Relaxed structures from a DFT study of one Al atom on free-standing monolayer 1H-MoTe2 with O in place of one Te of the upper face

They can include metastable forms and reference structures, such as a clean host or a free molecule. Learned potentials proposed many of the starting structures, and made any amorphous part.

A slab (AlMo21OTe41, net moment 1 μB), relaxed in r2SCAN+rVV10:
64
Lattice="15.928 3.0653 0 -10.6187 12.2614 0 0 0 18" pbc="T T F"
Te 5.306 15.324 6.629
Te -1.78 3.049 6.902
Te 1.785 3.041 6.898
Te 5.324 3.067 6.924
Te 8.853 3.071 6.937
Te 12.39 3.084 6.904
Te -3.541 6.121 6.936
Te 0.007 6.124 6.918
Te 3.544 6.117 6.941
Te 7.08 6.134 6.945
Te 10.603 6.141 6.923
Te -5.308 9.193 6.911
Te -1.767 9.192 6.931
Te 1.778 9.198 6.931
Te 5.308 9.187 6.928
Te 8.839 9.204 6.934
Te -7.084 12.279 6.896
Te -3.541 12.261 6.926
Te 0 12.264 6.918
Te 3.556 12.259 6.888
Te 7.054 12.26 6.89
Mo 1.636 0.939 8.61
Mo 14.297 4.003 8.608
Mo 5.301 13.427 8.605
Mo 5.3 1.029 8.711
Mo 0.014 4.052 8.688
Mo 3.544 4.05 8.718
Mo 7.081 4.085 8.734
Mo 10.631 4.112 8.714
Mo -1.759 7.139 8.718
Mo 1.77 7.148 8.721
Mo 12.377 7.121 8.713
Mo -5.318 7.159 8.72
Mo 5.308 7.154 8.734
Mo 8.849 7.165 8.735
Mo -7.107 10.225 8.676
Mo -3.548 10.219 8.715
Mo 0.009 10.225 8.717
Mo 3.557 10.24 8.713
Mo 7.058 10.242 8.715
Mo -1.77 13.284 8.721
Mo 1.803 13.287 8.686
O 5.311 15.317 9.624
Te -1.721 2.979 10.471
Te 1.736 2.96 10.472
Te 5.309 3.05 10.526
Te 8.871 3.066 10.515
Te 12.483 3.068 10.467
Te -3.538 6.114 10.502
Te 0.007 6.095 10.5
Te 3.53 6.105 10.512
Te 7.079 6.133 10.527
Te 10.619 6.134 10.531
Te -5.341 9.215 10.496
Te -1.769 9.194 10.505
Te 1.783 9.208 10.507
Te 5.306 9.21 10.52
Te 8.833 9.226 10.516
Te -7.177 12.269 10.452
Te -3.553 12.261 10.509
Te 0.027 12.275 10.498
Te 3.601 12.342 10.474
Te 7.013 12.354 10.459
Al 15.502 3.311 11.371

A slab (AlMo21OTe41, net moment 1 μB), relaxed in r2SCAN+rVV10:
64
Lattice="15.928 3.0653 0 -10.6187 12.2614 0 0 0 18" pbc="T T F"
Te 5.343 15.273 6.61
Te -1.843 3.016 6.947
Te 1.747 3.014 6.897
Te 5.283 3.046 6.924
Te 8.809 3.057 6.929
Te -3.573 6.125 6.92
Te -0.029 6.1 6.918
Te 3.505 6.092 6.948
Te 10.556 6.135 6.92
Te -5.322 9.179 6.904
Te -1.785 9.177 6.939
Te 1.756 9.183 6.941
Te 5.281 9.164 6.928
Te 8.819 9.183 6.943
Te 7.053 12.22 6.888
Te -7.082 12.253 6.883
Te -3.552 12.251 6.938
Te -0.012 12.262 6.918
Te 3.542 12.251 6.896
Te 12.374 3.112 6.952
Te 7.04 6.109 6.957
Mo 1.651 0.898 8.606
Mo 14.396 3.926 8.614
Mo 5.322 13.398 8.607
Mo -0.015 4.037 8.692
Mo 3.501 4.016 8.722
Mo 7.035 4.048 8.741
Mo 10.53 4.127 8.729
Mo -1.795 7.114 8.723
Mo 1.732 7.124 8.727
Mo 5.266 7.136 8.741
Mo 8.811 7.147 8.744
Mo -5.331 7.16 8.724
Mo 12.284 7.168 8.723
Mo -7.113 10.209 8.675
Mo -3.573 10.201 8.72
Mo -0.013 10.222 8.723
Mo 3.547 10.224 8.718
Mo 7.032 10.209 8.72
Mo -5.348 13.273 8.716
Mo -1.777 13.281 8.728
Mo 1.781 13.276 8.692
O -10.543 12.184 9.664
Te -1.783 2.951 10.434
Te 12.465 3.091 10.433
Te 1.692 2.924 10.476
Te 5.265 3.027 10.537
Te 8.822 3.049 10.54
Te -3.572 6.124 10.53
Te -0.029 6.071 10.51
Te 3.49 6.076 10.517
Te 7.038 6.108 10.53
Te -5.359 9.205 10.508
Te -1.788 9.179 10.506
Te 1.762 9.193 10.508
Te 5.28 9.188 10.533
Te 8.812 9.21 10.52
Te -7.184 12.24 10.466
Te -3.567 12.248 10.509
Te 0.016 12.272 10.511
Te 3.592 12.338 10.475
Te 7.013 12.319 10.464
Te 10.572 6.132 10.556
Al 15.513 3.282 11.39

A slab (AlMo21OTe41, net moment 1 μB), relaxed in r2SCAN+rVV10:
64
Lattice="15.928 3.0653 0 -10.6187 12.2614 0 0 0 18" pbc="T T F"
Al 1.971 1.137 6.15
Te 5.17 15.248 7.733
Te -1.804 3.039 8.163
Te 1.828 3.077 8.243
Te 5.381 3.107 8.192
Te 8.864 3.069 8.246
Te 12.353 3.08 8.183
Te -3.544 6.125 8.234
Te -0.007 6.131 8.198
Te 10.6 6.146 8.223
Te 3.565 6.156 8.221
Te -5.31 9.189 8.199
Te -1.779 9.199 8.241
Te 1.765 9.177 8.238
Te 5.308 9.192 8.215
Te 8.84 9.213 8.245
Te 0.001 12.249 8.196
Te 3.528 12.221 8.177
Te -7.032 12.301 8.237
Te -3.502 12.27 8.21
Te 7.034 12.253 8.162
Te 7.089 6.152 8.265
Mo 1.462 0.835 9.8
Mo 14.3 3.97 9.861
Mo 5.27 13.464 9.859
Mo 5.403 1.103 10.006
Mo -0.04 4.059 9.955
Mo 3.655 4.12 10.011
Mo 7.1 4.092 10.043
Mo 10.637 4.113 10.02
Mo -1.76 7.135 10.019
Mo 1.766 7.114 10.02
Mo 12.387 7.118 10.006
Mo -5.31 7.173 10.025
Mo 5.3 7.187 10.042
Mo 8.864 7.174 10.044
Mo -7.122 10.199 9.956
Mo -3.573 10.238 10.015
Mo 0.006 10.231 10.02
Mo 3.557 10.212 10.012
Mo 7.038 10.253 10.01
Mo -1.737 13.265 10.025
Mo 1.782 13.286 9.966
O 5.23 15.281 10.801
Te 1.756 2.906 11.645
Te -7.211 12.327 11.646
Te -1.719 2.923 11.733
Te 12.511 3.076 11.741
Te 3.604 12.351 11.739
Te 6.975 12.393 11.735
Te 5.337 3.075 11.85
Te 8.893 3.061 11.82
Te -3.533 6.108 11.806
Te -0.003 6.061 11.8
Te 3.539 6.121 11.835
Te 10.639 6.137 11.834
Te 7.086 6.151 11.83
Te -5.366 9.235 11.801
Te -1.782 9.197 11.798
Te 1.775 9.189 11.804
Te 5.305 9.229 11.837
Te 8.827 9.248 11.816
Te -3.532 12.271 11.826
Te 0.048 12.274 11.812

A slab (AlMo21OTe41, net moment 1 μB), relaxed in r2SCAN+rVV10:
64
Lattice="15.928 3.0653 0 -10.6187 12.2614 0 0 0 18" pbc="T T F"
Al 3.062 14.168 6.095
Te -10.549 12.234 7.816
Te 1.785 3.03 8.242
Te 7.099 12.239 8.227
Te -7.045 12.275 8.229
Te 0.01 12.28 8.241
Te -1.806 3.057 8.276
Te 5.307 3.069 8.272
Te 8.812 3.078 8.267
Te 12.401 3.178 8.334
Te -0.001 6.12 8.262
Te 3.53 6.113 8.302
Te 7.064 6.126 8.318
Te -3.547 6.153 8.269
Te 10.573 6.174 8.28
Te -5.288 9.202 8.252
Te -1.755 9.197 8.293
Te 1.776 9.184 8.282
Te 5.312 9.164 8.281
Te 8.844 9.207 8.305
Te -3.521 12.274 8.287
Te 3.603 12.252 8.263
Mo 1.645 0.887 9.934
Mo 14.489 3.945 9.921
Mo 5.377 13.478 9.92
Mo 0.016 4.058 10.028
Mo -7.079 10.231 10.02
Mo 1.801 13.295 10.009
Mo 5.305 1.039 10.063
Mo 3.531 4.04 10.071
Mo 7.056 4.061 10.096
Mo 10.514 4.14 10.083
Mo -1.764 7.132 10.074
Mo 1.752 7.141 10.08
Mo 5.291 7.149 10.1
Mo -5.298 7.188 10.079
Mo 8.831 7.168 10.103
Mo 12.324 7.198 10.071
Mo -3.543 10.226 10.07
Mo 3.564 10.211 10.067
Mo 7.048 10.236 10.07
Mo 0.027 10.251 10.066
Mo -1.737 13.307 10.072
O -10.512 12.213 10.886
Te 12.522 3.136 11.737
Te -1.75 2.938 11.756
Te 1.714 2.911 11.796
Te -7.172 12.271 11.802
Te 3.641 12.379 11.776
Te 7.023 12.367 11.802
Te 5.283 3.045 11.891
Te 8.842 3.062 11.905
Te -3.539 6.145 11.885
Te -0.005 6.074 11.861
Te 3.508 6.09 11.874
Te 7.062 6.122 11.89
Te 10.609 6.156 11.9
Te -5.331 9.234 11.862
Te -1.752 9.204 11.85
Te 1.783 9.21 11.864
Te 5.301 9.208 11.887
Te 8.834 9.241 11.871
Te -3.534 12.274 11.856
Te 0.067 12.308 11.85

A slab (AlMo21OTe41, net moment 1 μB), relaxed in r2SCAN+rVV10:
64
Lattice="15.928 3.0653 0 -10.6187 12.2614 0 0 0 18" pbc="T T F"
Te 15.579 3.045 6.705
Te -6.704 12.19 6.883
Te -5.152 9.106 7.081
Te 3.414 12.207 7.058
Te 8.8 3.101 7.244
Te 12.253 3.099 7.174
Te -1.7 9.149 7.216
Te 5.303 9.246 7.194
Te 8.841 9.256 7.208
Te -3.436 12.25 7.192
Te -0.027 12.249 7.195
Te 7.05 12.445 7.165
Te -1.771 3.093 7.271
Te 5.284 3.142 7.261
Te 0.041 6.011 7.321
Te -3.507 6.101 7.261
Te 3.522 6.077 7.323
Te 7.06 6.188 7.262
Te 10.598 6.18 7.257
Te 1.78 9.145 7.266
Te 1.804 2.63 7.686
Mo -8.856 12.002 8.441
Mo 5.007 13.426 8.795
Mo 14.084 4.038 8.909
Mo -6.796 10.222 8.857
Mo 5.423 1.068 8.96
Mo 10.57 4.119 9.032
Mo -5.296 7.184 9.006
Mo 5.295 7.245 9.044
Mo 8.836 7.231 9.035
Mo -3.498 10.177 8.978
Mo 0.017 10.231 9.022
Mo 3.555 10.292 8.997
Mo 7.057 10.322 8.96
Mo -1.747 13.288 9.02
Mo 1.751 13.293 8.951
Mo 7.064 4.133 9.058
Mo -1.745 7.146 9.051
Mo 1.765 7.123 9.098
Mo 12.383 7.136 9.073
Mo -0.061 4.042 9.207
Mo 3.587 4.09 9.185
O 15.8 3.062 9.795
Al 0.719 1.553 9.963
Te 7.022 12.55 10.528
Te -7.149 12.34 10.562
Te 8.842 3.075 10.834
Te 12.382 3.054 10.772
Te -3.551 6.148 10.829
Te 7.069 6.207 10.831
Te 10.564 6.162 10.842
Te -5.269 9.216 10.815
Te -1.747 9.212 10.819
Te 1.802 9.243 10.817
Te 5.337 9.333 10.802
Te 8.806 9.318 10.789
Te -3.518 12.234 10.786
Te 0.023 12.284 10.805
Te 3.543 12.376 10.788
Te -1.856 2.934 10.906
Te 5.378 3.03 10.869
Te -0.038 6.163 10.916
Te 3.592 6.223 10.896
Te 1.859 3.357 11.295

A slab (AlMo21OTe41, net moment 1 μB), relaxed in r2SCAN+rVV10:
64
Lattice="15.928 3.0653 0 -10.6187 12.2614 0 0 0 18" pbc="T T F"
Te 4.96 15.17 6.65
Te 1.905 3.453 6.864
Te -1.907 3.096 7.097
Te 12.211 3.072 7.183
Te -0.024 6.22 7.218
Te 3.471 12.198 7.178
Te 8.777 3.079 7.319
Te -3.557 6.164 7.324
Te 3.611 6.246 7.308
Te 10.526 6.177 7.297
Te -5.238 9.183 7.343
Te -1.764 9.211 7.33
Te 1.781 9.215 7.327
Te -0.065 12.254 7.278
Te 5.332 3.015 7.374
Te 7.058 6.174 7.395
Te 5.359 9.28 7.359
Te 8.815 9.284 7.395
Te -3.593 12.236 7.434
Te 7.148 12.412 7.462
Te -7.16 12.275 7.583
Al 0.793 1.594 8.145
Mo 14.122 4.043 8.814
Mo -0.071 4.071 8.859
Mo 5.07 13.465 8.931
Mo 3.584 4.14 9.04
Mo 12.378 7.12 9.04
Mo 1.753 13.299 9.004
Mo 10.559 4.119 9.081
Mo 1.765 7.133 9.082
Mo -1.74 7.151 9.102
Mo 0.005 10.236 9.112
Mo 3.559 10.278 9.109
Mo -1.755 13.309 9.128
Mo 7.064 4.094 9.166
Mo -5.282 7.167 9.168
Mo 5.296 7.246 9.171
Mo 8.843 7.214 9.158
Mo -3.496 10.145 9.197
Mo 7.053 10.325 9.189
Mo 5.302 1.021 9.272
Mo -6.777 10.192 9.281
Mo -8.772 12.194 9.706
O 15.759 3.072 9.752
Te 1.743 2.687 10.521
Te -1.712 2.938 10.71
Te 12.457 3.106 10.76
Te 0.023 5.981 10.816
Te 8.864 3.089 10.934
Te -3.481 6.055 10.888
Te 3.508 6.12 10.899
Te 10.637 6.146 10.893
Te 7.071 6.178 10.946
Te -1.679 9.148 10.947
Te 1.79 9.196 10.881
Te 0.052 12.299 10.879
Te 3.528 12.388 10.859
Te 6.985 12.582 10.851
Te 5.261 3.135 10.962
Te 5.29 9.298 10.973
Te 8.834 9.266 10.963
Te -3.43 12.24 10.963
Te -5.146 9.078 11.085
Te -6.715 12.131 11.35

A slab (AlMo21OTe41, net moment 1 μB), relaxed in r2SCAN+rVV10:
64
Lattice="15.928 3.0653 0 -10.6187 12.2614 0 0 0 18" pbc="T T F"
Te 5.268 15.286 5.803
Al 5.237 15.283 8.201
Te -1.731 2.995 8.568
Te 1.727 2.965 8.59
Te 5.304 3.055 8.604
Te 8.884 3.077 8.607
Te 12.5 3.106 8.6
Te -3.535 6.114 8.607
Te 0.004 6.105 8.607
Te 3.53 6.099 8.608
Te 7.082 6.13 8.606
Te 10.63 6.14 8.606
Te -5.337 9.208 8.604
Te -1.77 9.2 8.6
Te 1.79 9.215 8.607
Te 5.307 9.199 8.608
Te 8.827 9.22 8.608
Te -7.188 12.271 8.586
Te -3.564 12.27 8.602
Te 0.02 12.281 8.595
Te 3.615 12.337 8.594
Te 7.02 12.33 8.576
Mo 1.493 0.862 10.337
Mo 5.254 1.014 10.395
Mo -3.503 4.05 10.398
Mo -0.008 4.021 10.386
Mo 3.509 4.034 10.398
Mo 14.426 4.006 10.353
Mo 7.09 4.083 10.4
Mo 10.675 4.103 10.399
Mo -1.77 7.146 10.393
Mo 1.776 7.149 10.396
Mo 5.304 7.139 10.402
Mo -5.319 7.15 10.397
Mo 8.846 7.167 10.403
Mo -7.143 10.243 10.383
Mo -3.55 10.225 10.39
Mo 0.008 10.23 10.39
Mo 3.568 10.26 10.398
Mo 7.051 10.266 10.4
Mo -1.767 13.291 10.391
Mo 1.817 13.315 10.375
Mo 5.346 13.555 10.355
O 15.922 3.065 11.379
Te 1.719 2.929 12.16
Te -1.729 2.959 12.19
Te 5.301 3.05 12.186
Te 8.888 3.07 12.185
Te 12.524 3.086 12.166
Te -3.534 6.115 12.185
Te 0.002 6.099 12.174
Te 3.525 6.096 12.189
Te 7.082 6.127 12.197
Te 10.636 6.137 12.191
Te -5.341 9.215 12.173
Te -1.769 9.202 12.184
Te 1.786 9.217 12.181
Te 5.303 9.205 12.19
Te 8.828 9.224 12.192
Te -7.217 12.277 12.161
Te -3.561 12.27 12.181
Te 0.032 12.286 12.172
Te 3.609 12.367 12.173
Te 6.994 12.354 12.184

A slab (AlMo21OTe41, net moment 1 μB), relaxed in r2SCAN+rVV10:
64
Lattice="15.928 3.0653 0 -10.6187 12.2614 0 0 0 18" pbc="T T F"
Te -0.158 0.302 6.699
Te 7.328 11.967 6.899
Te 1.745 3.198 7.047
Te -5.159 9.118 7.097
Te 5.267 3.038 7.199
Te -1.852 3.15 7.153
Te -3.522 6.117 7.213
Te 3.522 6.135 7.248
Te -0.016 6.195 7.189
Te 8.902 9.089 7.23
Te -7.249 12.196 7.171
Te -3.561 12.254 7.211
Te 8.831 3.049 7.283
Te 12.349 3.042 7.276
Te 7.051 6.105 7.263
Te 10.596 6.08 7.258
Te -1.711 9.237 7.266
Te 5.247 9.173 7.268
Te 1.826 9.267 7.319
Te 0.086 12.3 7.325
Te 3.934 12.444 7.694
Mo 6.413 13.931 8.446
Mo 1.485 1.215 8.79
Mo -0.027 4.104 8.938
Mo 14.162 4.176 8.902
Mo -6.947 9.98 8.87
Mo 3.468 4.031 8.989
Mo 7.015 4.052 9.041
Mo -5.264 7.149 8.999
Mo 1.732 7.139 9.035
Mo -1.776 7.15 9.021
Mo 12.369 7.155 9.028
Mo 7.086 10.096 8.98
Mo -3.56 10.211 9.009
Mo -5.394 13.249 8.963
Mo 10.615 4.077 9.088
Mo 5.287 7.128 9.06
Mo 8.853 7.1 9.058
Mo 0.031 10.255 9.098
Mo -1.813 13.256 9.053
Mo 3.576 10.172 9.192
Mo 1.765 13.352 9.207
O -0.07 0.107 9.793
Al 4.32 13.92 9.965
Te -7.357 12.18 10.529
Te 6.968 12.29 10.574
Te 1.663 3.007 10.779
Te 5.212 2.983 10.793
Te 8.794 3.04 10.843
Te -1.743 3.064 10.775
Te -3.538 6.126 10.826
Te -0.033 6.093 10.804
Te 3.495 6.064 10.809
Te 7.053 6.082 10.846
Te -5.308 9.172 10.827
Te -1.793 9.202 10.823
Te 8.874 9.191 10.804
Te -3.655 12.247 10.801
Te 12.46 3.192 10.904
Te 10.616 6.137 10.864
Te 1.729 9.115 10.896
Te 5.375 9.137 10.884
Te -0.077 12.291 10.912
Te 3.324 12.039 11.301

A slab (AlMo21OTe41, net moment 1 μB), relaxed in r2SCAN+rVV10:
64
Lattice="15.928 3.0653 0 -10.6187 12.2614 0 0 0 18" pbc="T T F"
Te -0.091 0.147 6.876
Te 1.743 3.252 7.054
Te -5.148 9.095 7.114
Te 7.237 12.072 7.108
Te -1.827 3.096 7.189
Te 5.27 3.06 7.242
Te -3.525 6.085 7.246
Te -0.041 6.179 7.221
Te 8.908 9.111 7.231
Te -3.572 12.242 7.238
Te -7.181 12.253 7.201
Te 8.817 3.05 7.304
Te 12.344 3.059 7.271
Te 7.056 6.122 7.289
Te 10.596 6.085 7.268
Te 3.517 6.154 7.284
Te -1.742 9.213 7.29
Te 1.736 9.194 7.283
Te 5.254 9.186 7.313
Te 0 12.27 7.304
Te 3.584 12.222 7.472
Mo -9.199 11.077 8.74
Mo 1.511 1.336 8.844
Mo 14.192 4.129 8.948
Mo -6.842 9.963 8.941
Mo 3.452 4.047 9.021
Mo -0.029 4.105 8.98
Mo -5.26 7.136 9.034
Mo 7.146 10.078 9.027
Mo -3.572 10.2 9.044
Mo -5.362 13.264 9.002
Mo 7.018 4.072 9.07
Mo 10.61 4.081 9.09
Mo -1.791 7.133 9.053
Mo 1.699 7.138 9.067
Mo 5.288 7.134 9.086
Mo 8.868 7.119 9.076
Mo 12.377 7.116 9.051
Mo 0.007 10.229 9.106
Mo -1.836 13.245 9.073
Mo 1.684 13.33 9.143
Mo 3.436 10.12 9.157
Al 4.342 13.836 9.505
O -0.019 0.078 9.872
Te -7.329 12.194 10.592
Te 6.982 12.256 10.644
Te -1.74 3.022 10.814
Te 5.217 3.011 10.823
Te -0.053 6.09 10.845
Te 3.492 6.088 10.837
Te -1.8 9.188 10.85
Te -3.645 12.24 10.843
Te 8.802 3.045 10.858
Te 1.666 3.073 10.854
Te 12.447 3.146 10.881
Te -3.537 6.087 10.851
Te 7.063 6.108 10.869
Te 10.618 6.116 10.882
Te -5.261 9.128 10.903
Te 1.684 9.109 10.939
Te 5.33 9.173 10.874
Te 8.895 9.173 10.864
Te -0.083 12.278 10.911
Te 3.347 12.109 11.124

A slab (Mo21OTe41), relaxed in r2SCAN+rVV10:
63
Lattice="15.928 3.0653 0 -10.6187 12.2614 0 0 0 18" pbc="T T F"
Te 5.286 15.308 7.01
Te -1.799 3.021 7.356
Te 1.755 3.015 7.357
Te 5.299 3.05 7.381
Te 8.838 3.052 7.399
Te 12.388 3.071 7.359
Te -3.563 6.103 7.395
Te -0.02 6.111 7.367
Te 3.515 6.098 7.398
Te 7.056 6.112 7.408
Te 10.586 6.121 7.382
Te -5.334 9.174 7.367
Te -1.793 9.177 7.395
Te 1.754 9.181 7.394
Te 5.283 9.165 7.381
Te 8.815 9.185 7.399
Te -3.569 12.247 7.395
Te -0.024 12.246 7.367
Te -7.121 12.259 7.354
Te 3.541 12.251 7.354
Te 7.025 12.25 7.356
Mo 1.559 0.889 9.056
Mo -0.021 4.045 9.139
Mo 14.328 3.962 9.058
Mo -7.123 10.208 9.137
Mo 1.766 13.278 9.139
Mo 5.282 13.484 9.056
Mo 5.259 1.018 9.172
Mo 3.517 4.031 9.175
Mo 7.06 4.061 9.196
Mo 10.627 4.089 9.176
Mo -5.338 7.145 9.184
Mo -1.782 7.118 9.18
Mo 1.74 7.124 9.183
Mo 5.278 7.133 9.196
Mo 8.829 7.141 9.197
Mo 12.365 7.103 9.173
Mo -3.581 10.196 9.18
Mo -0.016 10.216 9.18
Mo 3.543 10.215 9.171
Mo 7.023 10.217 9.175
Mo -1.78 13.264 9.184
O 5.287 15.307 10.005
Te -1.74 2.929 10.915
Te 1.695 2.92 10.913
Te 12.501 3.064 10.914
Te -7.23 12.255 10.913
Te 3.592 12.347 10.914
Te 6.973 12.351 10.913
Te 5.277 3.033 10.988
Te 8.863 3.048 10.978
Te -3.557 6.092 10.968
Te -0.021 6.069 10.968
Te 3.498 6.079 10.976
Te 7.055 6.112 10.99
Te 10.61 6.111 10.989
Te -5.37 9.197 10.968
Te -1.793 9.177 10.967
Te 1.762 9.193 10.967
Te 5.279 9.191 10.987
Te 8.806 9.209 10.977
Te -3.583 12.248 10.967
Te 0.013 12.265 10.968
